Relaxed crystal structures

Ag2MgGeSe4 (I-4), relaxed in HSEsol:
{"group": "I-4", "cell": {"a": 5.955, "c": 11.33}, "sites": [["Ag", "2a", 0, 0, 0], ["Ag", "2c", 0, 0.5, 0.25], ["Mg", "2b", 0, 0, 0.5], ["Ge", "2d", 0, 0.5, 0.75], ["Se", "8g", 0.2258, 0.2677, 0.6305]]}

Ag16PbMg8Ge7Se32 (P-4), relaxed in HSEsol:
{"group": "P-4", "cell": {"a": 11.91, "c": 11.452}, "sites": [["Pb", "1a", 0, 0, 0], ["Ge", "1c", 0.5, 0.5, 0], ["Ge", "2g", 0, 0.5, 0.0008], ["Ge", "4h", 0.2514, 0.2516, 0.5008], ["Ag", "1b", 0, 0, 0.5], ["Ag", "1d", 0.5, 0.5, 0.5], ["Ag", "2g", 0, 0.5, 0.4974], ["Ag", "4h", 0.2535, 0.2511, 0.0014], ["Ag", "4h", -0.0033, 0.2538, 0.257], ["Ag", "4h", 0.5009, 0.249, 0.2473], ["Mg", "4h", 0.256, 0.001, 0.2549], ["Mg", "4h", 0.2511, 0.5008, 0.2493], ["Se", "4h", 0.1268, 0.1248, 0.1339], ["Se", "4h", 0.6172, 0.1128, 0.1175], ["Se", "4h", 0.1163, 0.6131, 0.1199], ["Se", "4h", 0.6152, 0.6123, 0.1196], ["Se", "4h", 0.3664, 0.3648, 0.6204], ["Se", "4h", 0.8639, 0.3669, 0.616], ["Se", "4h", 0.3681, 0.8604, 0.6185], ["Se", "4h", 0.8668, 0.8608, 0.618]]}

Ag2PbMgSe4 (I-4), relaxed in HSEsol:
{"group": "I-4", "cell": {"a": 6.054, "c": 11.917}, "sites": [["Ag", "2a", 0, 0, 0], ["Ag", "2c", 0, 0.5, 0.25], ["Mg", "2b", 0, 0, 0.5], ["Pb", "2d", 0, 0.5, 0.75], ["Se", "8g", 0.2466, 0.247, 0.6221]]}

Ag16Mg7SnGe8Se32 (P-4), relaxed in HSEsol:
{"group": "P-4", "cell": {"a": 11.885, "c": 11.514}, "sites": [["Sn", "1a", 0, 0, 0], ["Mg", "1c", 0.5, 0.5, 0], ["Mg", "2g", 0, 0.5, 0.0009], ["Mg", "4h", 0.2518, 0.2542, 0.5007], ["Ag", "1b", 0, 0, 0.5], ["Ag", "1d", 0.5, 0.5, 0.5], ["Ag", "2g", 0, 0.5, 0.5158], ["Ag", "4h", 0.248, 0.2491, -0.0037], ["Ge", "4h", 0.0041, 0.2576, 0.2583], ["Ge", "4h", 0.4989, 0.2521, 0.2484], ["Ag", "4h", 0.2503, -0.0081, 0.2564], ["Ag", "4h", 0.2495, 0.4989, 0.2471], ["Se", "4h", 0.1242, 0.1437, 0.1483], ["Se", "4h", 0.612, 0.1335, 0.1317], ["Se", "4h", 0.1108, 0.6346, 0.1322], ["Se", "4h", 0.6139, 0.6338, 0.1279], ["Se", "4h", 0.3654, 0.3845, 0.6339], ["Se", "4h", 0.8589, 0.3814, 0.6335], ["Se", "4h", 0.3728, 0.8832, 0.6225], ["Se", "4h", 0.858, 0.8864, 0.6265]]}

Ag15Mg8InGe8Se32 (P2), relaxed in HSEsol:
{"group": "P2", "cell": {"a": 12, "b": 11.219, "c": 12.03, "beta": 91.6}, "sites": [["Ag", "1a", 0, 0, 0], ["Ag", "1b", 0, 0.9692, 0.5], ["Ag", "1c", 0.5, 0.9737, 0], ["Ag", "2e", 0.001, 0.2274, 0.7467], ["Ag", "2e", 0.248, 0.4731, 0.7495], ["Ag", "2e", 0.2476, 0.7213, 0.0021], ["Ag", "2e", 0.2524, 0.4666, 0.2497], ["Ag", "2e", 0.2541, 0.7199, 0.4981], ["Ag", "2e", 0.4956, 0.2084, 0.7421], ["Mg", "2e", 0.0014, 0.7208, 0.2476], ["Mg", "2e", 0.2498, 0.2164, 0.5043], ["Mg", "2e", 0.253, 0.2263, 0.0045], ["Mg", "2e", 0.4976, 0.7174, 0.7553], ["In", "1d", 0.5, 0.8973, 0.5], ["Ge", "1a", 0, 0.471, 0], ["Ge", "1b", 0, 0.473, 0.5], ["Ge", "1c", 0.5, 0.4686, 0], ["Ge", "1d", 0.5, 0.47, 0.5], ["Ge", "2e", 0.2337, 0.9714, 0.7674], ["Ge", "2e", 0.2515, 0.9721, 0.2517], ["Se", "2e", 0.1125, 0.596, 0.6161], ["Se", "2e", 0.1143, 0.5891, 0.1183], ["Se", "2e", 0.1165, 0.3538, 0.8891], ["Se", "2e", 0.1184, 0.3547, 0.3916], ["Se", "2e", 0.1179, 0.8568, 0.8789], ["Se", "2e", 0.1328, 0.0909, 0.6375], ["Se", "2e", 0.1356, 0.8532, 0.3622], ["Se", "2e", 0.1418, 0.1027, 0.1408], ["Se", "2e", 0.3424, 0.844, 0.6633], ["Se", "2e", 0.3583, 0.0944, 0.8704], ["Se", "2e", 0.3663, 0.8553, 0.1381], ["Se", "2e", 0.367, 0.0845, 0.375], ["Se", "2e", 0.3832, 0.3546, 0.6128], ["Se", "2e", 0.3837, 0.5914, 0.8878], ["Se", "2e", 0.3886, 0.5921, 0.3816], ["Se", "2e", 0.3918, 0.35, 0.1182]]}

Ag16Mg7SnGe8Se32 (P1), relaxed in HSEsol:
{"group": "P1", "cell": {"a": 11.967, "b": 11.767, "c": 11.448, "alpha": 90.68, "beta": 90.95, "gamma": 90.13}, "sites": [["Sn", "1a", 0.9677, 0.9457, 0.9893], ["Mg", "1a", 0.4994, -0.0051, -0.0037], ["Mg", "1a", -0.0027, 0.4963, -0.0006], ["Mg", "1a", 0.4939, 0.4974, -0.0023], ["Mg", "1a", 0.2507, 0.2512, 0.4936], ["Mg", "1a", 0.7474, 0.2558, 0.4989], ["Mg", "1a", 0.2538, 0.7442, 0.501], ["Mg", "1a", 0.7546, 0.7423, 0.4996], ["Ag", "1a", 0, -0.0033, 0.5038], ["Ag", "1a", 0.5008, 0.0138, 0.4863], ["Ag", "1a", 0.0077, 0.4768, 0.5086], ["Ag", "1a", 0.495, 0.5028, 0.5019], ["Ag", "1a", 0.237, 0.2249, 0.0005], ["Ag", "1a", 0.7449, 0.2464, 0.0006], ["Ag", "1a", 0.245, 0.7514, 0.0005], ["Ag", "1a", 0.7556, 0.7506, 0.0134], ["Ag", "1a", 0.2347, -0.0062, 0.2414], ["Ag", "1a", 0.7178, 0.0187, 0.2835], ["Ag", "1a", 0.2407, 0.5, 0.2347], ["Ag", "1a", 0.7455, 0.5002, 0.2527], ["Ag", "1a", 0.0128, 0.2441, 0.7532], ["Ag", "1a", 0.0055, 0.7523, 0.7537], ["Ag", "1a", 0.5043, 0.2548, 0.7486], ["Ag", "1a", 0.502, 0.7506, 0.75], ["Ge", "1a", -0.0073, 0.2425, 0.2448], ["Ge", "1a", 0.9914, 0.743, 0.2642], ["Ge", "1a", 0.4921, 0.2526, 0.2444], ["Ge", "1a", 0.495, 0.7455, 0.2498], ["Ge", "1a", 0.267, 0.9998, 0.7368], ["Ge", "1a", 0.7476, 0.0014, 0.7466], ["Ge", "1a", 0.2502, 0.5, 0.7518], ["Ge", "1a", 0.7514, 0.5024, 0.7533], ["Se", "1a", 0.0895, 0.1143, 0.1184], ["Se", "1a", 0.6076, 0.1349, 0.1297], ["Se", "1a", 0.1022, 0.6416, 0.1276], ["Se", "1a", 0.6086, 0.6309, 0.1301], ["Se", "1a", 0.377, 0.3609, 0.1199], ["Se", "1a", 0.8823, 0.3657, 0.1308], ["Se", "1a", 0.3861, 0.8671, 0.1318], ["Se", "1a", 0.8547, 0.8617, 0.1844], ["Se", "1a", 0.1391, 0.3874, 0.8748], ["Se", "1a", 0.6356, 0.391, 0.8717], ["Se", "1a", 0.1517, 0.8928, 0.8547], ["Se", "1a", 0.6406, 0.8857, 0.8712], ["Se", "1a", 0.3748, 0.1165, 0.8645], ["Se", "1a", 0.8651, 0.1174, 0.8666], ["Se", "1a", 0.3664, 0.618, 0.869], ["Se", "1a", 0.8685, 0.6191, 0.8728], ["Se", "1a", 0.3621, 0.3843, 0.6311], ["Se", "1a", 0.8632, 0.3784, 0.6413], ["Se", "1a", 0.378, 0.8843, 0.6172], ["Se", "1a", 0.8628, 0.8833, 0.6322], ["Se", "1a", 0.1455, 0.116, 0.6249], ["Se", "1a", 0.6365, 0.1198, 0.6275], ["Se", "1a", 0.1364, 0.6136, 0.631], ["Se", "1a", 0.6382, 0.6157, 0.6317], ["Se", "1a", 0.3755, 0.1363, 0.3564], ["Se", "1a", 0.8831, 0.1384, 0.3764], ["Se", "1a", 0.3775, 0.6296, 0.3619], ["Se", "1a", 0.889, 0.6191, 0.3825], ["Se", "1a", 0.1173, 0.3577, 0.357], ["Se", "1a", 0.609, 0.3648, 0.3679], ["Se", "1a", 0.1157, 0.8582, 0.3757], ["Se", "1a", 0.6084, 0.8514, 0.3805]]}

Ag16PbMg7Ge8Se32 (P1), relaxed in HSEsol:
{"group": "P1", "cell": {"a": 11.9, "b": 11.898, "c": 11.506, "alpha": 90.09, "beta": 90.08, "gamma": 90.01}, "sites": [["Pb", "1a", 0.9945, 0.9957, 0.9998], ["Mg", "1a", 0.499, -0.0016, -0.0006], ["Mg", "1a", -0.0016, 0.4988, 0.0006], ["Mg", "1a", 0.4986, 0.4989, 0.0001], ["Mg", "1a", 0.2507, 0.2525, 0.5008], ["Mg", "1a", 0.7452, 0.2505, 0.4989], ["Mg", "1a", 0.2528, 0.7476, 0.4993], ["Mg", "1a", 0.7481, 0.7451, 0.5012], ["Ag", "1a", -0.001, -0.0015, 0.4999], ["Ag", "1a", 0.4979, 0, 0.4854], ["Ag", "1a", 0.0006, 0.4964, 0.5147], ["Ag", "1a", 0.4988, 0.4992, 0.5001], ["Ag", "1a", 0.2488, 0.2491, -0.0053], ["Ag", "1a", 0.7474, 0.2487, 0.0049], ["Ag", "1a", 0.2499, 0.7484, 0.0056], ["Ag", "1a", 0.7491, 0.7472, -0.0045], ["Ag", "1a", 0.2481, -0.0089, 0.2556], ["Ag", "1a", 0.746, 0.008, 0.2596], ["Ag", "1a", 0.2479, 0.4984, 0.2472], ["Ag", "1a", 0.7496, 0.5002, 0.2492], ["Ag", "1a", 0.0089, 0.2508, 0.7423], ["Ag", "1a", -0.0078, 0.749, 0.7431], ["Ag", "1a", 0.5005, 0.2489, 0.7516], ["Ag", "1a", 0.4989, 0.7506, 0.7522], ["Ge", "1a", 0.0029, 0.2556, 0.2566], ["Ge", "1a", 0.9939, 0.7409, 0.2589], ["Ge", "1a", 0.4975, 0.2512, 0.2486], ["Ge", "1a", 0.4998, 0.7466, 0.2493], ["Ge", "1a", 0.2569, 0.9949, 0.7424], ["Ge", "1a", 0.7421, 0.0041, 0.7424], ["Ge", "1a", 0.2515, 0.5006, 0.7513], ["Ge", "1a", 0.747, 0.4985, 0.7511], ["Se", "1a", 0.124, 0.1431, 0.1456], ["Se", "1a", 0.6105, 0.1324, 0.1322], ["Se", "1a", 0.1088, 0.6335, 0.1323], ["Se", "1a", 0.6122, 0.6317, 0.1293], ["Se", "1a", 0.385, 0.3656, 0.1283], ["Se", "1a", 0.8876, 0.3648, 0.1324], ["Se", "1a", 0.3873, 0.8655, 0.1325], ["Se", "1a", 0.8683, 0.8514, 0.1528], ["Se", "1a", 0.1331, 0.3879, 0.8682], ["Se", "1a", 0.6324, 0.3862, 0.8713], ["Se", "1a", 0.1458, 0.8726, 0.852], ["Se", "1a", 0.6346, 0.8888, 0.8682], ["Se", "1a", 0.3657, 0.11, 0.8675], ["Se", "1a", 0.8535, 0.1287, 0.8501], ["Se", "1a", 0.3664, 0.6133, 0.8712], ["Se", "1a", 0.8662, 0.6114, 0.8675], ["Se", "1a", 0.3642, 0.3836, 0.6335], ["Se", "1a", 0.8578, 0.3808, 0.6329], ["Se", "1a", 0.3714, 0.8823, 0.6228], ["Se", "1a", 0.8575, 0.8859, 0.6275], ["Se", "1a", 0.1412, 0.1122, 0.6268], ["Se", "1a", 0.627, 0.1159, 0.6224], ["Se", "1a", 0.1401, 0.617, 0.6325], ["Se", "1a", 0.6338, 0.615, 0.6335], ["Se", "1a", 0.3801, 0.1399, 0.3661], ["Se", "1a", 0.886, 0.1408, 0.3731], ["Se", "1a", 0.3829, 0.6336, 0.3665], ["Se", "1a", 0.8831, 0.6256, 0.3793], ["Se", "1a", 0.1165, 0.3699, 0.3758], ["Se", "1a", 0.6143, 0.3641, 0.3666], ["Se", "1a", 0.1125, 0.857, 0.3729], ["Se", "1a", 0.6162, 0.8575, 0.3688]]}

Ag12PbMg5Ge6Se24 (C2), relaxed in HSEsol:
{"group": "C2", "cell": {"a": 18.821, "b": 11.531, "c": 11.897, "beta": 108.28}, "sites": [["Pb", "2a", 0, -0.0044, 0], ["Mg", "2b", 0, 0.002, 0.5], ["Mg", "4c", 0.3326, -0.0003, 0.1687], ["Mg", "4c", 0.3314, -0.0001, 0.6659], ["Ag", "2a", 0, 0.5008, 0], ["Ag", "2b", 0, 0.5106, 0.5], ["Ag", "4c", 0.3413, 0.4903, 0.166], ["Ag", "4c", 0.3306, 0.5051, 0.6641], ["Ag", "4c", 0.0045, 0.7401, 0.7524], ["Ag", "4c", 0.3309, 0.7635, 0.9107], ["Ag", "4c", 0.3329, 0.7462, 0.4169], ["Ge", "4c", 0.0025, 0.2577, 0.7452], ["Ge", "4c", 0.3279, 0.2415, 0.9081], ["Ge", "4c", 0.3328, 0.2506, 0.4174], ["Se", "4c", 0.0835, 0.1508, 0.9001], ["Se", "4c", 0.4051, 0.1275, 0.065], ["Se", "4c", 0.7491, 0.1196, 0.2393], ["Se", "4c", 0.0737, 0.1322, 0.4012], ["Se", "4c", 0.4061, 0.1305, 0.57], ["Se", "4c", 0.7425, 0.1353, 0.739], ["Se", "4c", 0.0987, 0.8499, 0.1798], ["Se", "4c", 0.4215, 0.8755, 0.332], ["Se", "4c", 0.7552, 0.8684, 0.4912], ["Se", "4c", 0.0866, 0.8653, 0.6541], ["Se", "4c", 0.4245, 0.8738, 0.8212], ["Se", "4c", 0.7583, 0.8707, 0.9873]]}

Ag12PbMg5Ge6Se24 (P1), relaxed in HSEsol:
{"group": "P1", "cell": {"a": 10.954, "b": 11.041, "c": 11.054, "alpha": 74.27, "beta": 100.78, "gamma": 107.72}, "sites": [["Pb", "1a", -0.0287, 0.0376, -0.0399], ["Mg", "1a", 0.1664, 0.3401, 0.5033], ["Mg", "1a", 0.3227, 0.6657, 0.0017], ["Mg", "1a", 0.499, -0.003, 0.5], ["Mg", "1a", 0.667, 0.3309, -0.0011], ["Mg", "1a", 0.831, 0.6686, 0.4962], ["Ag", "1a", 0.4098, 0.3178, 0.2595], ["Ag", "1a", 0.5912, 0.6687, 0.7449], ["Ag", "1a", 0.7337, 0.0045, 0.2465], ["Ag", "1a", 0.924, 0.3394, 0.7603], ["Ag", "1a", 0.0724, 0.694, 0.259], ["Ag", "1a", 0.2578, 0.0078, 0.742], ["Ag", "1a", 0.3348, 0.361, 0.8656], ["Ag", "1a", 0.4521, 0.6596, 0.3705], ["Ag", "1a", 0.6255, -0.0049, 0.8767], ["Ag", "1a", 0.8027, 0.3236, 0.3775], ["Ag", "1a", 0.9571, 0.6556, 0.8838], ["Ag", "1a", 0.1189, 0.0016, 0.365], ["Ge", "1a", 0.0508, 0.3508, 0.129], ["Ge", "1a", 0.2087, 0.6734, 0.6228], ["Ge", "1a", 0.3691, 0.0013, 0.1193], ["Ge", "1a", 0.5489, 0.3314, 0.6234], ["Ge", "1a", 0.6931, 0.6501, 0.1314], ["Ge", "1a", 0.8789, -0.0041, 0.6184], ["Se", "1a", 0.1021, 0.3121, 0.9508], ["Se", "1a", 0.2198, 0.5907, 0.4511], ["Se", "1a", 0.3884, 0.9172, 0.9517], ["Se", "1a", 0.566, 0.2476, 0.4548], ["Se", "1a", 0.7195, 0.5793, 0.9564], ["Se", "1a", 0.8852, 0.9199, 0.4413], ["Se", "1a", 0.1509, 0.9405, 0.1594], ["Se", "1a", 0.3354, 0.2603, 0.6766], ["Se", "1a", 0.4784, 0.5714, 0.1796], ["Se", "1a", 0.667, 0.9225, 0.6776], ["Se", "1a", 0.8335, 0.2563, 0.1737], ["Se", "1a", 0.9952, 0.5945, 0.6765], ["Se", "1a", 0.0173, 0.9119, 0.7874], ["Se", "1a", 0.1752, 0.2613, 0.3096], ["Se", "1a", 0.3541, 0.6136, 0.7983], ["Se", "1a", 0.4985, 0.9193, 0.3006], ["Se", "1a", 0.6834, 0.255, 0.8039], ["Se", "1a", 0.8358, 0.5803, 0.3063], ["Se", "1a", 0.7489, 0.8776, 0.0826], ["Se", "1a", 0.943, 0.2275, 0.5812], ["Se", "1a", 0.1041, 0.5805, 0.0887], ["Se", "1a", 0.2683, 0.9038, 0.5599], ["Se", "1a", 0.4424, 0.2314, 0.0735], ["Se", "1a", 0.6046, 0.5621, 0.5672]]}

TlAg15Mg8Ge8Se32 (P-4), relaxed in HSE06:
{"group": "P-4", "cell": {"a": 12.131, "c": 11.516}, "sites": [["Tl", "1a", 0, 0, 0], ["Ag", "1c", 0.5, 0.5, 0], ["Ag", "2g", 0, 0.5, 0.0005], ["Ag", "4h", 0.2506, 0.2497, 0.5002], ["Mg", "1b", 0, 0, 0.5], ["Mg", "1d", 0.5, 0.5, 0.5], ["Mg", "2g", 0, 0.5, 0.49], ["Mg", "4h", 0.2547, 0.2554, -0.0013], ["Ag", "4h", -0.0077, 0.2506, 0.2542], ["Ag", "4h", 0.5006, 0.2488, 0.2512], ["Ge", "4h", 0.2576, 0.0044, 0.2557], ["Ge", "4h", 0.2516, 0.4995, 0.2503], ["Se", "4h", 0.1556, 0.1341, 0.1489], ["Se", "4h", 0.6386, 0.1142, 0.1313], ["Se", "4h", 0.1403, 0.6151, 0.1309], ["Se", "4h", 0.6353, 0.614, 0.1318], ["Se", "4h", 0.389, 0.3662, 0.6302], ["Se", "4h", 0.8884, 0.3731, 0.6227], ["Se", "4h", 0.3875, 0.8642, 0.6325], ["Se", "4h", 0.8929, 0.8623, 0.6294]]}

Ag16PbMg7Ge8Se32 (P-4), relaxed in HSEsol:
{"group": "P-4", "cell": {"a": 11.896, "c": 11.507}, "sites": [["Pb", "1a", 0, 0, 0], ["Mg", "1c", 0.5, 0.5, 0], ["Mg", "2g", 0, 0.5, 0.0005], ["Mg", "4h", 0.2516, 0.254, 0.501], ["Ag", "1b", 0, 0, 0.5], ["Ag", "1d", 0.5, 0.5, 0.5], ["Ag", "2g", 0, 0.5, 0.5147], ["Ag", "4h", 0.2495, 0.2509, -0.0048], ["Ge", "4h", 0.0047, 0.2575, 0.2578], ["Ge", "4h", 0.4989, 0.2524, 0.2487], ["Ag", "4h", 0.2514, -0.0084, 0.2582], ["Ag", "4h", 0.2491, 0.4993, 0.2475], ["Se", "4h", 0.128, 0.1456, 0.1495], ["Se", "4h", 0.6118, 0.1335, 0.1323], ["Se", "4h", 0.1104, 0.6348, 0.132], ["Se", "4h", 0.6136, 0.6331, 0.1284], ["Se", "4h", 0.3654, 0.3844, 0.6336], ["Se", "4h", 0.8586, 0.3822, 0.6324], ["Se", "4h", 0.3724, 0.883, 0.6226], ["Se", "4h", 0.8579, 0.8869, 0.6268]]}

Ag16PbMg7Ge8Se32 (P-4), relaxed in HSE06:
{"group": "P-4", "cell": {"a": 12.092, "c": 11.574}, "sites": [["Pb", "1a", 0, 0, 0], ["Mg", "1c", 0.5, 0.5, 0], ["Mg", "2g", 0, 0.5, 0.0005], ["Mg", "4h", 0.2514, 0.253, 0.5011], ["Ag", "1b", 0, 0, 0.5], ["Ag", "1d", 0.5, 0.5, 0.5], ["Ag", "2g", 0, 0.5, 0.5145], ["Ag", "4h", 0.2511, 0.2518, -0.0052], ["Ge", "4h", 0.0048, 0.2577, 0.2578], ["Ge", "4h", 0.4991, 0.2521, 0.249], ["Ag", "4h", 0.2508, -0.0079, 0.2572], ["Ag", "4h", 0.2495, 0.4992, 0.2491], ["Se", "4h", 0.1264, 0.1469, 0.1488], ["Se", "4h", 0.61, 0.1336, 0.1321], ["Se", "4h", 0.1086, 0.6341, 0.1323], ["Se", "4h", 0.6112, 0.6329, 0.1291], ["Se", "4h", 0.3629, 0.3844, 0.6328], ["Se", "4h", 0.8573, 0.3824, 0.6323], ["Se", "4h", 0.3701, 0.8831, 0.6217], ["Se", "4h", 0.8563, 0.8872, 0.6272]]}

Ag16PbMg7Ge8Se32 (P1), relaxed in HSEsol:
{"group": "P1", "cell": {"a": 11.183, "b": 12.041, "c": 12.054, "alpha": 88.92, "beta": 90.24, "gamma": 89.91}, "sites": [["Pb", "1a", 0.9791, 0.005, 0.9741], ["Ag", "1a", 0.0558, 0.4985, -0.0051], ["Ag", "1a", 0.0665, 0.9961, 0.4972], ["Ag", "1a", 0.0839, 0.5009, 0.4909], ["Ag", "1a", 0.2926, -0.0055, 0.2394], ["Ag", "1a", 0.3039, 0.994, 0.7607], ["Ag", "1a", 0.3101, 0.4941, 0.2434], ["Ag", "1a", 0.3177, 0.5006, 0.7586], ["Ag", "1a", 0.5581, 0.2414, 0.7503], ["Ag", "1a", 0.5583, 0.7538, 0.2483], ["Ag", "1a", 0.5559, 0.2505, 0.2506], ["Ag", "1a", 0.5602, 0.7473, 0.7462], ["Ag", "1a", 0.8069, 0.252, 0.5061], ["Ag", "1a", 0.8039, 0.7446, 0.5071], ["Ag", "1a", 0.8084, 0.2582, 1.0038], ["Ag", "1a", 0.8072, 0.7433, 0.007], ["Ag", "1a", 0.8025, 0.0123, 0.7415], ["Mg", "1a", 0.3065, 0.2459, 0.0065], ["Mg", "1a", 0.3054, 0.7548, 0.9994], ["Mg", "1a", 0.3111, 0.2468, 0.5049], ["Mg", "1a", 0.3099, 0.7533, 0.4978], ["Mg", "1a", 0.8013, 0.9999, 0.2671], ["Mg", "1a", 0.8065, 0.4996, 0.2572], ["Mg", "1a", 0.8071, 0.5013, 0.7459], ["Ge", "1a", 0.0587, 0.2579, 0.2624], ["Ge", "1a", 0.0596, 0.7343, 0.7399], ["Ge", "1a", 0.0586, 0.2516, 0.7436], ["Ge", "1a", 0.0541, 0.7517, 0.2474], ["Ge", "1a", 0.5533, 0.9961, 0.5012], ["Ge", "1a", 0.5548, 0.499, 0.5001], ["Ge", "1a", 0.5567, 0.4998, 0.0009], ["Ge", "1a", 0.5625, 1.0023, 0.0027], ["Se", "1a", 0.1732, 0.3612, 0.1337], ["Se", "1a", 0.1814, 0.635, 0.8673], ["Se", "1a", 0.1839, 0.139, 0.3662], ["Se", "1a", 0.1806, 0.8577, 0.6366], ["Se", "1a", 0.1558, 0.8701, 0.1181], ["Se", "1a", 0.1712, 0.1353, 0.8698], ["Se", "1a", 0.1907, 0.3628, 0.6398], ["Se", "1a", 0.1908, 0.6459, 0.3533], ["Se", "1a", 0.4349, 0.1076, 0.6173], ["Se", "1a", 0.4342, 0.888, 0.3815], ["Se", "1a", 0.4366, 0.383, 0.3894], ["Se", "1a", 0.4421, 0.3771, 0.894], ["Se", "1a", 0.439, 0.6181, 0.1104], ["Se", "1a", 0.4364, 0.6143, 0.61], ["Se", "1a", 0.4403, 0.1117, 0.1165], ["Se", "1a", 0.4478, 0.883, 0.8921], ["Se", "1a", 0.673, 0.3867, 0.6188], ["Se", "1a", 0.6741, 0.6125, 0.385], ["Se", "1a", 0.6725, 0.1161, 0.3916], ["Se", "1a", 0.6756, 0.8858, 0.614], ["Se", "1a", 0.6774, 0.3907, 0.1209], ["Se", "1a", 0.6777, 0.6101, 0.8843], ["Se", "1a", 0.6851, 0.1147, 0.8916], ["Se", "1a", 0.6883, 0.8907, 0.1182], ["Se", "1a", 0.9226, 0.1502, 0.1636], ["Se", "1a", 0.9084, 0.83, 0.8287], ["Se", "1a", 0.9385, 0.3637, 0.8575], ["Se", "1a", 0.9496, 0.1337, 0.6321], ["Se", "1a", 0.9446, 0.3735, 0.3746], ["Se", "1a", 0.9499, 0.6174, 0.6236], ["Se", "1a", 0.9405, 0.6287, 0.1412], ["Se", "1a", 0.9396, 0.8608, 0.3667]]}

Ag16PbMg7Ge8Se32 (P1), relaxed in HSEsol:
{"group": "P1", "cell": {"a": 11.31, "b": 11.946, "c": 12.021, "alpha": 89.14, "beta": 89.95, "gamma": 90.1}, "sites": [["Pb", "1a", 1.0176, 0.0038, 1.002], ["Ag", "1a", 0.0536, 0.4978, 0], ["Ag", "1a", 0.061, 1.0016, 0.5013], ["Ag", "1a", 0.0756, 0.4991, 0.502], ["Ag", "1a", 0.3048, 0.0066, 0.2478], ["Ag", "1a", 0.3028, 0.9952, 0.7579], ["Ag", "1a", 0.3107, 0.4949, 0.2487], ["Ag", "1a", 0.3121, 0.5022, 0.7583], ["Ag", "1a", 0.5591, 0.2464, 0.7545], ["Ag", "1a", 0.5568, 0.7514, 0.2475], ["Ag", "1a", 0.5606, 0.2515, 0.2459], ["Ag", "1a", 0.5582, 0.7454, 0.7512], ["Ag", "1a", 0.8033, 0.2536, 0.5034], ["Ag", "1a", 0.8081, 0.7473, 0.4989], ["Ag", "1a", 0.8085, 0.2505, 0.9969], ["Ag", "1a", 0.8115, 0.7496, 0.0048], ["Ag", "1a", 0.3064, 0.2532, 0.0069], ["Mg", "1a", 0.7988, 0.0005, 0.7381], ["Mg", "1a", 0.3104, 0.7475, 0.997], ["Mg", "1a", 0.3105, 0.2484, 0.5035], ["Mg", "1a", 0.3105, 0.7519, 0.4985], ["Mg", "1a", 0.7997, 0.999, 0.2637], ["Mg", "1a", 0.8056, 0.5002, 0.2538], ["Mg", "1a", 0.806, 0.501, 0.7489], ["Ge", "1a", 0.0575, 0.2651, 0.2636], ["Ge", "1a", 0.059, 0.7407, 0.7391], ["Ge", "1a", 0.0569, 0.2481, 0.7488], ["Ge", "1a", 0.0584, 0.7487, 0.2526], ["Ge", "1a", 0.5521, 0.9996, 0.5014], ["Ge", "1a", 0.556, 0.5002, 0.5006], ["Ge", "1a", 0.5588, 0.4994, -0.0026], ["Ge", "1a", 0.5599, 0.9995, 0.0047], ["Se", "1a", 0.172, 0.3669, 0.1371], ["Se", "1a", 0.1743, 0.6362, 0.8666], ["Se", "1a", 0.178, 0.1411, 0.3687], ["Se", "1a", 0.1797, 0.8616, 0.6324], ["Se", "1a", 0.1796, 0.8627, 0.1331], ["Se", "1a", 0.1755, 0.1369, 0.8688], ["Se", "1a", 0.1858, 0.3607, 0.6405], ["Se", "1a", 0.1858, 0.6389, 0.3632], ["Se", "1a", 0.4364, 0.112, 0.619], ["Se", "1a", 0.4369, 0.8869, 0.3838], ["Se", "1a", 0.441, 0.3819, 0.3882], ["Se", "1a", 0.4434, 0.3825, 0.8884], ["Se", "1a", 0.4405, 0.6151, 0.1116], ["Se", "1a", 0.437, 0.6158, 0.6122], ["Se", "1a", 0.4436, 0.1153, 0.1137], ["Se", "1a", 0.444, 0.8829, 0.8893], ["Se", "1a", 0.6741, 0.3883, 0.6191], ["Se", "1a", 0.6745, 0.6144, 0.3835], ["Se", "1a", 0.673, 0.1163, 0.3903], ["Se", "1a", 0.6731, 0.882, 0.6117], ["Se", "1a", 0.6817, 0.3893, 0.1148], ["Se", "1a", 0.6825, 0.6152, 0.8855], ["Se", "1a", 0.6836, 0.1085, 0.8851], ["Se", "1a", 0.6853, 0.8872, 0.1186], ["Se", "1a", 0.9175, 0.1567, 0.1666], ["Se", "1a", 0.9214, 0.8481, 0.8382], ["Se", "1a", 0.9388, 0.3654, 0.8599], ["Se", "1a", 0.9385, 0.1343, 0.6343], ["Se", "1a", 0.9389, 0.3773, 0.3773], ["Se", "1a", 0.9427, 0.6247, 0.6278], ["Se", "1a", 0.9404, 0.6336, 0.1406], ["Se", "1a", 0.9429, 0.8663, 0.3652]]}
